Relaxed structures from a DFT study of these cases:
- MoOF4 adsorbed on bare C54-TiSi2(001)
- the reaction MoOF4 → MoOF3* + F* on bare C54-TiSi2(001)
- the reaction MoOF4 → MoF4* + O* (with further changes of bonds) on bare C54-TiSi2(001)

They can include metastable forms and reference structures, such as a clean host or a free molecule. Learned potentials proposed many of the starting structures, and made any amorphous part.

A slab (F4MoOSi64Ti32), relaxed in r2SCAN+rVV10 with the first 48 atoms held:
102
Lattice="12.5473 0 0 -1.763 12.492 0 0 0 25" pbc="T T F"
Si 4.962 0.254 6
Ti 2.242 0.781 6
Si 12.07 1.307 6
Si 9.447 1.816 6
Ti 6.727 2.342 6
Si 4.008 2.869 6
Si 1.384 3.377 6
Ti 11.212 3.904 6
Si 8.493 4.43 6
Si 5.869 4.939 6
Ti 3.15 5.465 6
Si 0.43 5.992 6
Si 10.354 6.5 6
Ti 7.634 7.027 6
Si 4.915 7.553 6
Si 2.292 8.062 6
Ti -0.428 8.588 6
Si 9.4 9.115 6
Si 6.776 9.623 6
Ti 4.057 10.15 6
Si 1.338 10.676 6
Si -1.286 11.184 6
Ti 8.542 11.711 6
Si 5.822 12.238 6
Ti 0 0 8.127
Si 9.828 0.527 8.127
Si 7.204 1.035 8.127
Ti 4.485 1.562 8.127
Si 1.765 2.088 8.127
Si 11.689 2.596 8.127
Ti 8.97 3.123 8.127
Si 6.25 3.65 8.127
Si 3.627 4.158 8.127
Ti 0.907 4.684 8.127
Si 10.735 5.211 8.127
Si 8.112 5.719 8.127
Ti 5.392 6.246 8.127
Si 2.673 6.773 8.127
Si 0.049 7.281 8.127
Ti 9.877 7.808 8.127
Si 7.158 8.334 8.127
Si 4.534 8.842 8.127
Ti 1.814 9.369 8.127
Si -0.905 9.896 8.127
Si 9.019 10.404 8.127
Ti 6.299 10.93 8.127
Si 3.58 11.457 8.127
Si 0.956 11.965 8.127
Ti 10.77 1.551 10.242
Ti 0.02 10.941 10.248
Si 7.226 11.963 10.24
Si 3.562 0.51 10.255
Si 0.955 0.999 10.279
Si 8.036 2.078 10.273
Si 5.432 2.61 10.299
Ti 2.69 3.132 10.346
Si -0.013 3.631 10.251
Si 9.887 4.122 10.328
Ti 7.19 4.664 10.325
Si 4.465 5.225 10.306
Si 1.834 5.736 10.254
Ti -0.88 6.252 10.348
Si 8.947 6.748 10.288
Si 6.306 7.308 10.275
Ti 3.577 7.82 10.267
Si 0.866 8.388 10.28
Si 10.778 8.877 10.251
Ti 8.103 9.359 10.289
Si 5.37 9.875 10.29
Si 2.757 10.402 10.266
Si 9.844 11.494 10.283
Ti 4.513 12.485 10.265
Si 7.586 10.782 12.319
Si 11.262 0.317 12.411
Ti 8.518 0.707 12.401
Si 5.845 1.361 12.367
Si 3.292 1.666 12.367
Ti 0.518 2.318 12.379
Si 10.275 2.753 12.418
Si 2.104 4.628 12.384
Si -0.452 4.707 12.375
Si 6.706 6.091 12.408
Si 4.088 6.487 12.369
Ti 1.305 7.069 12.369
Si 11.198 7.801 12.377
Si 8.604 7.949 12.356
Si 3.033 9.167 12.36
Si 0.455 9.721 12.45
Ti 10.279 10.19 12.4
Si 4.982 11.123 12.366
Ti 2.299 11.705 12.409
Si -0.437 12.178 12.429
Si 7.727 3.106 12.59
Ti 5.021 3.964 12.573
Ti 9.348 5.405 12.573
Ti 5.836 8.594 12.626
O 7.735 2.991 14.376
Mo 7.168 4.744 14.429
F 5.881 8.689 14.41
F 5.215 4.068 14.536
F 9.134 5.36 14.54
F 6.708 6.131 15.597

A slab (F4MoOSi64Ti32), relaxed in r2SCAN+rVV10 with the first 48 atoms held:
102
Lattice="12.5473 0 0 -1.763 12.492 0 0 0 25" pbc="T T F"
Si 4.962 0.254 6
Ti 2.242 0.781 6
Si 12.07 1.307 6
Si 9.447 1.816 6
Ti 6.727 2.342 6
Si 4.008 2.869 6
Si 1.384 3.377 6
Ti 11.212 3.904 6
Si 8.493 4.43 6
Si 5.869 4.939 6
Ti 3.15 5.465 6
Si 0.43 5.992 6
Si 10.354 6.5 6
Ti 7.634 7.027 6
Si 4.915 7.553 6
Si 2.292 8.062 6
Ti -0.428 8.588 6
Si 9.4 9.115 6
Si 6.776 9.623 6
Ti 4.057 10.15 6
Si 1.338 10.676 6
Si -1.286 11.184 6
Ti 8.542 11.711 6
Si 5.822 12.238 6
Ti 0 0 8.127
Si 9.828 0.527 8.127
Si 7.204 1.035 8.127
Ti 4.485 1.562 8.127
Si 1.765 2.088 8.127
Si 11.689 2.596 8.127
Ti 8.97 3.123 8.127
Si 6.25 3.65 8.127
Si 3.627 4.158 8.127
Ti 0.907 4.684 8.127
Si 10.735 5.211 8.127
Si 8.112 5.719 8.127
Ti 5.392 6.246 8.127
Si 2.673 6.773 8.127
Si 0.049 7.281 8.127
Ti 9.877 7.808 8.127
Si 7.158 8.334 8.127
Si 4.534 8.842 8.127
Ti 1.814 9.369 8.127
Si -0.905 9.896 8.127
Si 9.019 10.404 8.127
Ti 6.299 10.93 8.127
Si 3.58 11.457 8.127
Si 0.956 11.965 8.127
Si 8.081 2.004 10.245
Si 6.291 7.327 10.229
Ti 4.501 12.472 10.207
Si 3.54 0.529 10.259
Si 0.917 1.056 10.287
Ti 10.753 1.565 10.335
Si 5.428 2.55 10.315
Ti 2.71 3.115 10.313
Si -0.007 3.632 10.274
Si 9.879 4.166 10.311
Ti 7.174 4.704 10.3
Si 4.478 5.192 10.299
Si 1.839 5.708 10.25
Ti -0.871 6.257 10.297
Si 8.957 6.789 10.31
Ti 3.595 7.806 10.319
Si 0.876 8.344 10.26
Si 10.798 8.849 10.265
Ti 8.078 9.39 10.273
Si 5.357 9.937 10.289
Si 2.742 10.418 10.253
Ti 0.02 10.932 10.288
Si 9.848 11.468 10.256
Si 7.227 11.969 10.317
Si 7.49 3.227 12.27
Si 6.689 6.209 12.289
Si 11.299 0.11 12.358
Si 5.865 1.163 12.379
Si 3.336 1.73 12.371
Si 10.326 2.996 12.442
Si 2.249 4.585 12.36
Si -0.359 4.843 12.361
Si 4.137 6.38 12.408
Ti 1.358 7.023 12.365
Si 11.127 7.682 12.372
Si 8.551 8.08 12.424
Ti 5.815 8.622 12.396
Si 3.08 9.248 12.36
Si 0.526 9.521 12.383
Ti 10.339 10.167 12.4
Si 7.578 10.684 12.432
Si 4.991 11.232 12.405
Ti 2.249 11.714 12.401
Si -0.434 12.325 12.367
Ti 5.063 3.895 12.535
Ti 9.372 5.414 12.513
Ti 8.508 0.869 12.568
Ti 0.503 2.36 12.595
O 6.75 3.646 13.825
Mo 8.733 3.257 14.305
F 0.627 2.348 14.381
F 8.424 1.229 14.526
F 8.985 5.289 14.45
F 10.237 3.062 15.44

A slab (F4MoOSi64Ti32), relaxed in r2SCAN+rVV10 with the first 48 atoms held:
102
Lattice="12.5473 0 0 -1.763 12.492 0 0 0 25" pbc="T T F"
Si 4.962 0.254 6
Ti 2.242 0.781 6
Si 12.07 1.307 6
Si 9.447 1.816 6
Ti 6.727 2.342 6
Si 4.008 2.869 6
Si 1.384 3.377 6
Ti 11.212 3.904 6
Si 8.493 4.43 6
Si 5.869 4.939 6
Ti 3.15 5.465 6
Si 0.43 5.992 6
Si 10.354 6.5 6
Ti 7.634 7.027 6
Si 4.915 7.553 6
Si 2.292 8.062 6
Ti -0.428 8.588 6
Si 9.4 9.115 6
Si 6.776 9.623 6
Ti 4.057 10.15 6
Si 1.338 10.676 6
Si -1.286 11.184 6
Ti 8.542 11.711 6
Si 5.822 12.238 6
Ti 0 0 8.127
Si 9.828 0.527 8.127
Si 7.204 1.035 8.127
Ti 4.485 1.562 8.127
Si 1.765 2.088 8.127
Si 11.689 2.596 8.127
Ti 8.97 3.123 8.127
Si 6.25 3.65 8.127
Si 3.627 4.158 8.127
Ti 0.907 4.684 8.127
Si 10.735 5.211 8.127
Si 8.112 5.719 8.127
Ti 5.392 6.246 8.127
Si 2.673 6.773 8.127
Si 0.049 7.281 8.127
Ti 9.877 7.808 8.127
Si 7.158 8.334 8.127
Si 4.534 8.842 8.127
Ti 1.814 9.369 8.127
Si -0.905 9.896 8.127
Si 9.019 10.404 8.127
Ti 6.299 10.93 8.127
Si 3.58 11.457 8.127
Si 0.956 11.965 8.127
Si 5.418 2.602 10.245
Si 8.971 6.737 10.244
Si 7.219 11.965 10.241
Ti 6.288 0.007 10.322
Si 3.566 0.49 10.28
Si 0.894 1.08 10.308
Ti 10.736 1.561 10.296
Si 8.049 2.109 10.256
Ti 2.701 3.145 10.297
Si -0.027 3.65 10.327
Si 9.927 4.152 10.261
Ti 7.176 4.688 10.284
Si 4.462 5.218 10.254
Si 1.828 5.727 10.262
Ti -0.874 6.23 10.257
Si 6.336 7.264 10.258
Ti 3.61 7.825 10.312
Si 0.88 8.339 10.264
Si 10.808 8.821 10.316
Ti 8.08 9.359 10.33
Si 5.364 9.906 10.25
Si 2.726 10.43 10.291
Ti 0.021 10.917 10.29
Si 9.864 11.432 10.281
Si 3.302 1.78 12.301
Si 8.576 7.857 12.323
Si 7.512 10.83 12.343
Si -0.546 12.25 12.346
Si 11.206 0.117 12.379
Ti 8.5 0.792 12.359
Si 5.816 1.488 12.369
Si 10.228 2.96 12.364
Si 7.696 3.309 12.382
Ti 4.974 3.926 12.374
Si 2.195 4.596 12.354
Si -0.391 4.984 12.442
Ti 9.439 5.454 12.411
Si 6.673 6.068 12.392
Si 4.138 6.399 12.374
Ti 1.384 7.049 12.401
Si 11.216 7.483 12.413
Ti 5.845 8.577 12.357
Si 3.062 9.242 12.397
Si 0.473 9.483 12.361
Si 4.982 11.029 12.368
Ti 0.498 2.291 12.641
Ti 10.28 10.106 12.596
Ti 2.199 11.754 12.561
Mo 2.161 0.928 14.349
F 10.051 9.922 14.363
O 0.794 2.186 14.483
F 2.099 11.977 14.467
F 3.552 2.13 14.92
F -0.471 11.916 15.101

A slab (F4MoOSi64Ti32), relaxed in r2SCAN+rVV10 with the first 48 atoms held:
102
Lattice="12.5473 0 0 -1.763 12.492 0 0 0 25" pbc="T T F"
Si 4.962 0.254 6
Ti 2.242 0.781 6
Si 12.07 1.307 6
Si 9.447 1.816 6
Ti 6.727 2.342 6
Si 4.008 2.869 6
Si 1.384 3.377 6
Ti 11.212 3.904 6
Si 8.493 4.43 6
Si 5.869 4.939 6
Ti 3.15 5.465 6
Si 0.43 5.992 6
Si 10.354 6.5 6
Ti 7.634 7.027 6
Si 4.915 7.553 6
Si 2.292 8.062 6
Ti -0.428 8.588 6
Si 9.4 9.115 6
Si 6.776 9.623 6
Ti 4.057 10.15 6
Si 1.338 10.676 6
Si -1.286 11.184 6
Ti 8.542 11.711 6
Si 5.822 12.238 6
Ti 0 0 8.127
Si 9.828 0.527 8.127
Si 7.204 1.035 8.127
Ti 4.485 1.562 8.127
Si 1.765 2.088 8.127
Si 11.689 2.596 8.127
Ti 8.97 3.123 8.127
Si 6.25 3.65 8.127
Si 3.627 4.158 8.127
Ti 0.907 4.684 8.127
Si 10.735 5.211 8.127
Si 8.112 5.719 8.127
Ti 5.392 6.246 8.127
Si 2.673 6.773 8.127
Si 0.049 7.281 8.127
Ti 9.877 7.808 8.127
Si 7.158 8.334 8.127
Si 4.534 8.842 8.127
Ti 1.814 9.369 8.127
Si -0.905 9.896 8.127
Si 9.019 10.404 8.127
Ti 6.299 10.93 8.127
Si 3.58 11.457 8.127
Si 0.956 11.965 8.127
Si 9.861 4.181 10.239
Ti 11.635 6.249 10.226
Si 6.302 7.344 10.232
Ti 8.097 9.378 10.23
Si 9.887 11.414 10.246
Ti 4.518 12.488 10.234
Si 3.549 0.556 10.274
Si 0.906 1.073 10.288
Ti 10.747 1.552 10.337
Si 8.048 2.066 10.253
Si 5.411 2.56 10.337
Ti 2.681 3.101 10.289
Si -0.049 3.676 10.294
Ti 7.183 4.695 10.34
Si 4.454 5.218 10.316
Si 1.832 5.743 10.278
Si 8.936 6.827 10.28
Ti 3.621 7.81 10.319
Si 0.899 8.279 10.29
Si 10.843 8.802 10.284
Si 5.365 9.929 10.272
Si 2.73 10.405 10.264
Ti 0.039 10.911 10.338
Si 7.248 11.922 10.285
Si 11.262 0.007 12.347
Si 10.19 3.072 12.338
Si 1.984 4.411 12.291
Si 6.715 6.292 12.333
Ti 8.56 0.74 12.383
Si 5.797 1.14 12.434
Si 7.694 3.166 12.362
Si -0.522 4.999 12.403
Ti 9.358 5.501 12.369
Si 11.162 7.479 12.399
Si 8.557 8.17 12.431
Ti 5.835 8.664 12.392
Si 3.144 9.284 12.375
Si 0.605 9.434 12.39
Ti 10.414 10.106 12.401
Si 7.684 10.605 12.425
Si 4.962 11.239 12.408
Ti 2.211 11.743 12.377
Si -0.47 12.405 12.378
Si 4.185 6.479 12.488
Si 3.271 1.868 12.57
Ti 0.295 2.328 12.584
Ti 5.001 3.926 12.574
Ti 1.41 6.921 12.612
O 3.672 2.982 13.806
Mo 3.217 5.055 14.24
F 0.188 2.327 14.374
F 5.252 4.636 14.448
F 1.7 6.485 14.518
F 3.039 4.786 16.116

A slab (F4MoOSi64Ti32), relaxed in r2SCAN+rVV10 with the first 48 atoms held:
102
Lattice="12.5473 0 0 -1.763 12.492 0 0 0 25" pbc="T T F"
Si 4.962 0.254 6
Ti 2.242 0.781 6
Si 12.07 1.307 6
Si 9.447 1.816 6
Ti 6.727 2.342 6
Si 4.008 2.869 6
Si 1.384 3.377 6
Ti 11.212 3.904 6
Si 8.493 4.43 6
Si 5.869 4.939 6
Ti 3.15 5.465 6
Si 0.43 5.992 6
Si 10.354 6.5 6
Ti 7.634 7.027 6
Si 4.915 7.553 6
Si 2.292 8.062 6
Ti -0.428 8.588 6
Si 9.4 9.115 6
Si 6.776 9.623 6
Ti 4.057 10.15 6
Si 1.338 10.676 6
Si -1.286 11.184 6
Ti 8.542 11.711 6
Si 5.822 12.238 6
Ti 0 0 8.127
Si 9.828 0.527 8.127
Si 7.204 1.035 8.127
Ti 4.485 1.562 8.127
Si 1.765 2.088 8.127
Si 11.689 2.596 8.127
Ti 8.97 3.123 8.127
Si 6.25 3.65 8.127
Si 3.627 4.158 8.127
Ti 0.907 4.684 8.127
Si 10.735 5.211 8.127
Si 8.112 5.719 8.127
Ti 5.392 6.246 8.127
Si 2.673 6.773 8.127
Si 0.049 7.281 8.127
Ti 9.877 7.808 8.127
Si 7.158 8.334 8.127
Si 4.534 8.842 8.127
Ti 1.814 9.369 8.127
Si -0.905 9.896 8.127
Si 9.019 10.404 8.127
Ti 6.299 10.93 8.127
Si 3.58 11.457 8.127
Si 0.956 11.965 8.127
Si 3.58 0.52 10.242
Si 5.407 2.634 10.236
Ti 7.17 4.696 10.239
Ti 3.618 7.795 10.246
Si 5.402 9.853 10.243
Si 0.88 1.081 10.29
Ti 10.743 1.575 10.298
Si 8.037 2.131 10.322
Ti 2.714 3.127 10.321
Si 0.003 3.611 10.299
Si 9.901 4.152 10.264
Si 4.446 5.247 10.285
Si 1.824 5.733 10.255
Ti -0.879 6.243 10.322
Si 8.957 6.767 10.262
Si 6.345 7.246 10.282
Si 0.882 8.331 10.259
Si 10.782 8.872 10.293
Ti 8.075 9.368 10.304
Si 2.763 10.342 10.28
Ti 0.053 10.905 10.281
Si 9.889 11.433 10.295
Si 7.199 11.992 10.271
Ti 6.264 0 10.352
Si 11.153 0.158 12.346
Si 5.742 1.527 12.332
Si 4.983 10.935 12.349
Si -0.38 12.29 12.287
Si 3.229 1.627 12.359
Si 10.138 2.979 12.361
Ti 4.9 3.941 12.39
Si 2.194 4.611 12.358
Si -0.397 4.778 12.394
Ti 9.447 5.466 12.402
Si 6.716 5.931 12.42
Si 4.066 6.58 12.441
Ti 1.321 7.023 12.402
Si 11.172 7.708 12.387
Si 8.605 7.921 12.362
Ti 5.903 8.55 12.403
Si 0.633 9.523 12.356
Si 7.543 10.811 12.366
Ti 2.331 11.682 12.353
Si 7.575 3.529 12.454
Si 3.175 8.999 12.454
Ti 8.447 0.803 12.593
Ti 0.455 2.227 12.634
Ti 10.351 10.234 12.574
Mo 0.069 0.125 14.369
F 8.126 0.832 14.354
O 0.428 1.952 14.485
F 10.446 10.422 14.48
F 0.036 11.969 14.919
F 10.865 0.146 15.087

A slab (F4MoOSi64Ti32), relaxed in r2SCAN+rVV10 with the first 48 atoms held:
102
Lattice="12.5473 0 0 -1.763 12.492 0 0 0 25" pbc="T T F"
Si 4.962 0.254 6
Ti 2.242 0.781 6
Si 12.07 1.307 6
Si 9.447 1.816 6
Ti 6.727 2.342 6
Si 4.008 2.869 6
Si 1.384 3.377 6
Ti 11.212 3.904 6
Si 8.493 4.43 6
Si 5.869 4.939 6
Ti 3.15 5.465 6
Si 0.43 5.992 6
Si 10.354 6.5 6
Ti 7.634 7.027 6
Si 4.915 7.553 6
Si 2.292 8.062 6
Ti -0.428 8.588 6
Si 9.4 9.115 6
Si 6.776 9.623 6
Ti 4.057 10.15 6
Si 1.338 10.676 6
Si -1.286 11.184 6
Ti 8.542 11.711 6
Si 5.822 12.238 6
Ti 0 0 8.127
Si 9.828 0.527 8.127
Si 7.204 1.035 8.127
Ti 4.485 1.562 8.127
Si 1.765 2.088 8.127
Si 11.689 2.596 8.127
Ti 8.97 3.123 8.127
Si 6.25 3.65 8.127
Si 3.627 4.158 8.127
Ti 0.907 4.684 8.127
Si 10.735 5.211 8.127
Si 8.112 5.719 8.127
Ti 5.392 6.246 8.127
Si 2.673 6.773 8.127
Si 0.049 7.281 8.127
Ti 9.877 7.808 8.127
Si 7.158 8.334 8.127
Si 4.534 8.842 8.127
Ti 1.814 9.369 8.127
Si -0.905 9.896 8.127
Si 9.019 10.404 8.127
Ti 6.299 10.93 8.127
Si 3.58 11.457 8.127
Si 0.956 11.965 8.127
Ti 10.744 1.573 10.246
Ti 7.192 4.674 10.239
Si 8.955 6.735 10.236
Si 10.781 8.849 10.242
Si 7.196 12.008 10.242
Ti 6.287 0.002 10.303
Si 3.58 0.498 10.293
Si 0.932 1.038 10.258
Si 8.017 2.124 10.283
Si 5.404 2.604 10.262
Ti 2.692 3.126 10.322
Si -0.009 3.636 10.256
Si 9.917 4.123 10.284
Si 4.461 5.218 10.264
Si 1.813 5.757 10.299
Ti 11.648 6.242 10.32
Si 6.324 7.24 10.322
Ti 3.619 7.794 10.298
Si 0.935 8.286 10.288
Si 5.399 9.869 10.271
Si 2.71 10.427 10.296
Ti -0.002 10.956 10.282
Si 9.835 11.518 10.279
Ti 8.097 9.369 10.352
Si 8.619 7.842 12.333
Si 3.208 9.209 12.348
Si 0.43 9.566 12.285
Si 7.612 10.925 12.347
Si 11.192 0.359 12.449
Ti 8.456 0.818 12.402
Si 5.756 1.448 12.362
Si 3.188 1.662 12.387
Ti 0.493 2.346 12.401
Si 10.289 2.791 12.438
Si 7.644 3.44 12.422
Ti 4.918 3.904 12.404
Si 2.21 4.59 12.394
Si -0.385 4.758 12.357
Ti 9.458 5.427 12.389
Si 4.218 6.389 12.361
Si 11.132 7.74 12.358
Ti 10.267 10.178 12.353
Si 5.05 11.049 12.365
Si -0.577 12.342 12.355
Si 6.784 5.843 12.453
Ti 1.359 7.141 12.635
Ti 5.916 8.569 12.592
Ti 2.246 11.626 12.571
F 6.229 8.537 14.354
Mo 1.741 9.248 14.367
O 1.38 7.421 14.486
F 2.138 11.438 14.48
F -0.002 9.892 14.888
F 3.489 9.226 15.095

A slab (F4MoOSi64Ti32), relaxed in r2SCAN+rVV10 with the first 48 atoms held:
102
Lattice="12.5473 0 0 -1.763 12.492 0 0 0 25" pbc="T T F"
Si 4.962 0.254 6
Ti 2.242 0.781 6
Si 12.07 1.307 6
Si 9.447 1.816 6
Ti 6.727 2.342 6
Si 4.008 2.869 6
Si 1.384 3.377 6
Ti 11.212 3.904 6
Si 8.493 4.43 6
Si 5.869 4.939 6
Ti 3.15 5.465 6
Si 0.43 5.992 6
Si 10.354 6.5 6
Ti 7.634 7.027 6
Si 4.915 7.553 6
Si 2.292 8.062 6
Ti -0.428 8.588 6
Si 9.4 9.115 6
Si 6.776 9.623 6
Ti 4.057 10.15 6
Si 1.338 10.676 6
Si -1.286 11.184 6
Ti 8.542 11.711 6
Si 5.822 12.238 6
Ti 0 0 8.127
Si 9.828 0.527 8.127
Si 7.204 1.035 8.127
Ti 4.485 1.562 8.127
Si 1.765 2.088 8.127
Si 11.689 2.596 8.127
Ti 8.97 3.123 8.127
Si 6.25 3.65 8.127
Si 3.627 4.158 8.127
Ti 0.907 4.684 8.127
Si 10.735 5.211 8.127
Si 8.112 5.719 8.127
Ti 5.392 6.246 8.127
Si 2.673 6.773 8.127
Si 0.049 7.281 8.127
Ti 9.877 7.808 8.127
Si 7.158 8.334 8.127
Si 4.534 8.842 8.127
Ti 1.814 9.369 8.127
Si -0.905 9.896 8.127
Si 9.019 10.404 8.127
Ti 6.299 10.93 8.127
Si 3.58 11.457 8.127
Si 0.956 11.965 8.127
Ti 10.774 1.548 10.241
Si 0.01 3.607 10.241
Si 8.976 6.766 10.242
Si 10.798 8.881 10.237
Ti 0.016 10.938 10.241
Ti 6.274 0.002 10.328
Si 3.572 0.517 10.264
Si 0.956 0.998 10.283
Si 8.034 2.086 10.258
Si 5.387 2.641 10.299
Ti 2.68 3.119 10.303
Si 9.916 4.094 10.281
Ti 7.214 4.661 10.29
Si 4.494 5.181 10.309
Si 1.809 5.746 10.268
Si 6.273 7.316 10.279
Ti 3.592 7.823 10.285
Si 0.88 8.372 10.321
Ti 8.103 9.374 10.319
Si 5.391 9.867 10.288
Si 2.745 10.393 10.268
Si 9.842 11.492 10.284
Si 7.219 11.976 10.253
Ti 11.655 6.245 10.353
Si -0.408 4.689 12.346
Si 6.787 6.086 12.294
Si 4.007 6.462 12.346
Si 11.129 7.776 12.339
Si 11.227 0.339 12.436
Ti 8.487 0.773 12.398
Si 5.791 1.481 12.392
Si 3.196 1.652 12.363
Ti 0.505 2.302 12.402
Si 7.814 3.265 12.362
Si 2.145 4.571 12.357
Ti 9.485 5.437 12.351
Si 8.617 7.883 12.356
Si 3.016 9.207 12.365
Si 0.439 9.763 12.449
Ti 10.297 10.194 12.391
Si 7.584 10.844 12.355
Si 5.018 11.021 12.387
Ti 2.305 11.705 12.404
Si -0.424 12.177 12.425
Si 10.343 2.746 12.457
Ti 4.934 4.021 12.641
Ti 1.29 7.04 12.594
Ti 5.842 8.502 12.567
Mo 5.424 6.104 14.371
F 0.992 7.052 14.359
O 5.069 4.279 14.491
F 5.925 8.285 14.472
F 7.272 5.98 14.902
F 3.826 6.798 15.112

A slab (F4MoOSi64Ti32), relaxed in r2SCAN+rVV10 with the first 48 atoms held:
102
Lattice="12.5473 0 0 -1.763 12.492 0 0 0 25" pbc="T T F"
Si 4.962 0.254 6
Ti 2.242 0.781 6
Si 12.07 1.307 6
Si 9.447 1.816 6
Ti 6.727 2.342 6
Si 4.008 2.869 6
Si 1.384 3.377 6
Ti 11.212 3.904 6
Si 8.493 4.43 6
Si 5.869 4.939 6
Ti 3.15 5.465 6
Si 0.43 5.992 6
Si 10.354 6.5 6
Ti 7.634 7.027 6
Si 4.915 7.553 6
Si 2.292 8.062 6
Ti -0.428 8.588 6
Si 9.4 9.115 6
Si 6.776 9.623 6
Ti 4.057 10.15 6
Si 1.338 10.676 6
Si -1.286 11.184 6
Ti 8.542 11.711 6
Si 5.822 12.238 6
Ti 0 0 8.127
Si 9.828 0.527 8.127
Si 7.204 1.035 8.127
Ti 4.485 1.562 8.127
Si 1.765 2.088 8.127
Si 11.689 2.596 8.127
Ti 8.97 3.123 8.127
Si 6.25 3.65 8.127
Si 3.627 4.158 8.127
Ti 0.907 4.684 8.127
Si 10.735 5.211 8.127
Si 8.112 5.719 8.127
Ti 5.392 6.246 8.127
Si 2.673 6.773 8.127
Si 0.049 7.281 8.127
Ti 9.877 7.808 8.127
Si 7.158 8.334 8.127
Si 4.534 8.842 8.127
Ti 1.814 9.369 8.127
Si -0.905 9.896 8.127
Si 9.019 10.404 8.127
Ti 6.299 10.93 8.127
Si 3.58 11.457 8.127
Si 0.956 11.965 8.127
Ti 2.686 3.125 10.245
Ti -0.873 6.251 10.246
Si 6.291 7.335 10.221
Ti 8.102 9.366 10.229
Ti 6.268 0.002 10.25
Si 3.538 0.578 10.291
Si 0.911 1.065 10.254
Ti 10.757 1.563 10.335
Si 8.059 2.051 10.254
Si 5.423 2.575 10.329
Si -0.049 3.7 10.284
Si 9.886 4.208 10.29
Si 4.489 5.174 10.276
Si 1.857 5.675 10.282
Si 8.94 6.797 10.327
Ti 3.594 7.818 10.309
Si 0.903 8.305 10.259
Si 10.828 8.797 10.285
Si 5.353 9.936 10.296
Si 2.731 10.435 10.262
Ti 0.031 10.93 10.347
Si 9.88 11.42 10.254
Si 7.252 11.904 10.271
Ti 7.19 4.652 10.39
Si 6.667 6.244 12.274
Si 4.117 6.38 12.341
Si 11.3 0.056 12.369
Ti 8.603 0.697 12.365
Si 3.169 1.902 12.437
Ti 0.37 2.379 12.384
Si 10.173 3.028 12.38
Si 2.205 4.346 12.418
Si -0.433 5.016 12.431
Ti 1.438 6.984 12.393
Si 11.216 7.484 12.433
Si 8.507 8.189 12.439
Ti 5.784 8.612 12.427
Si 3.098 9.304 12.381
Si 0.563 9.415 12.389
Ti 10.398 10.107 12.389
Si 7.642 10.563 12.427
Si 4.967 11.263 12.434
Ti 2.22 11.763 12.393
Si -0.487 12.453 12.379
Si 5.867 1.216 12.459
Si 7.658 3.058 12.501
Ti 4.948 3.928 12.557
Ti 9.371 5.534 12.57
F 7.648 3.251 14.344
F 5.319 4.272 14.511
F 8.831 5.557 14.515
F 6.417 6.747 15.031
Mo 7.061 4.944 15.348
O 7.149 4.699 16.971

A slab (F4MoOSi64Ti32, net moment 0.9 μB), relaxed in r2SCAN+rVV10 with the first 48 atoms held:
102
Lattice="12.5473 0 0 -1.763 12.492 0 0 0 25" pbc="T T F"
Si 4.962 0.254 6
Ti 2.242 0.781 6
Si 12.07 1.307 6
Si 9.447 1.816 6
Ti 6.727 2.342 6
Si 4.008 2.869 6
Si 1.384 3.377 6
Ti 11.212 3.904 6
Si 8.493 4.43 6
Si 5.869 4.939 6
Ti 3.15 5.465 6
Si 0.43 5.992 6
Si 10.354 6.5 6
Ti 7.634 7.027 6
Si 4.915 7.553 6
Si 2.292 8.062 6
Ti -0.428 8.588 6
Si 9.4 9.115 6
Si 6.776 9.623 6
Ti 4.057 10.15 6
Si 1.338 10.676 6
Si -1.286 11.184 6
Ti 8.542 11.711 6
Si 5.822 12.238 6
Ti 0 0 8.127
Si 9.828 0.527 8.127
Si 7.204 1.035 8.127
Ti 4.485 1.562 8.127
Si 1.765 2.088 8.127
Si 11.689 2.596 8.127
Ti 8.97 3.123 8.127
Si 6.25 3.65 8.127
Si 3.627 4.158 8.127
Ti 0.907 4.684 8.127
Si 10.735 5.211 8.127
Si 8.112 5.719 8.127
Ti 5.392 6.246 8.127
Si 2.673 6.773 8.127
Si 0.049 7.281 8.127
Ti 9.877 7.808 8.127
Si 7.158 8.334 8.127
Si 4.534 8.842 8.127
Ti 1.814 9.369 8.127
Si -0.905 9.896 8.127
Si 9.019 10.404 8.127
Ti 6.299 10.93 8.127
Si 3.58 11.457 8.127
Si 0.956 11.965 8.127
Ti 6.262 0.004 10.242
Si 8.074 2.031 10.224
Ti 2.687 3.125 10.246
Ti -0.873 6.244 10.247
Si 6.288 7.338 10.224
Ti 8.099 9.365 10.242
Si 3.534 0.582 10.289
Si 0.909 1.069 10.26
Ti 10.762 1.559 10.335
Si 5.419 2.573 10.335
Si -0.049 3.701 10.288
Si 9.874 4.206 10.285
Ti 7.181 4.685 10.325
Si 4.488 5.163 10.284
Si 1.864 5.668 10.287
Si 8.942 6.796 10.335
Ti 3.6 7.81 10.335
Si 0.905 8.3 10.26
Si 10.828 8.787 10.289
Si 5.352 9.949 10.286
Si 2.723 10.438 10.259
Si 9.875 11.423 10.259
Si 7.247 11.912 10.286
Ti 0.026 10.93 10.357
Si 7.675 3.112 12.295
Si 6.688 6.258 12.296
Si 11.279 0.044 12.387
Ti 8.587 0.732 12.396
Ti 0.365 2.386 12.391
Si 10.211 3.034 12.373
Si 2.245 4.332 12.444
Si -0.43 5.037 12.444
Si 4.151 6.335 12.373
Ti 1.45 6.983 12.391
Ti 5.774 8.637 12.395
Si 3.082 9.325 12.387
Si 0.56 9.403 12.392
Ti 10.396 10.096 12.386
Si 7.644 10.58 12.436
Si 4.955 11.281 12.436
Ti 2.203 11.765 12.385
Si -0.51 12.458 12.392
Si 5.859 1.183 12.464
Si 3.167 1.926 12.451
Si 11.195 7.444 12.45
Si 8.502 8.186 12.464
Ti 5.027 3.893 12.563
Ti 9.335 5.475 12.563
F 5.472 4.041 14.603
F 8.891 5.328 14.603
F 7.837 2.931 15.005
F 6.527 6.437 15.008
Mo 7.182 4.683 15.412
O 7.182 4.682 17.059
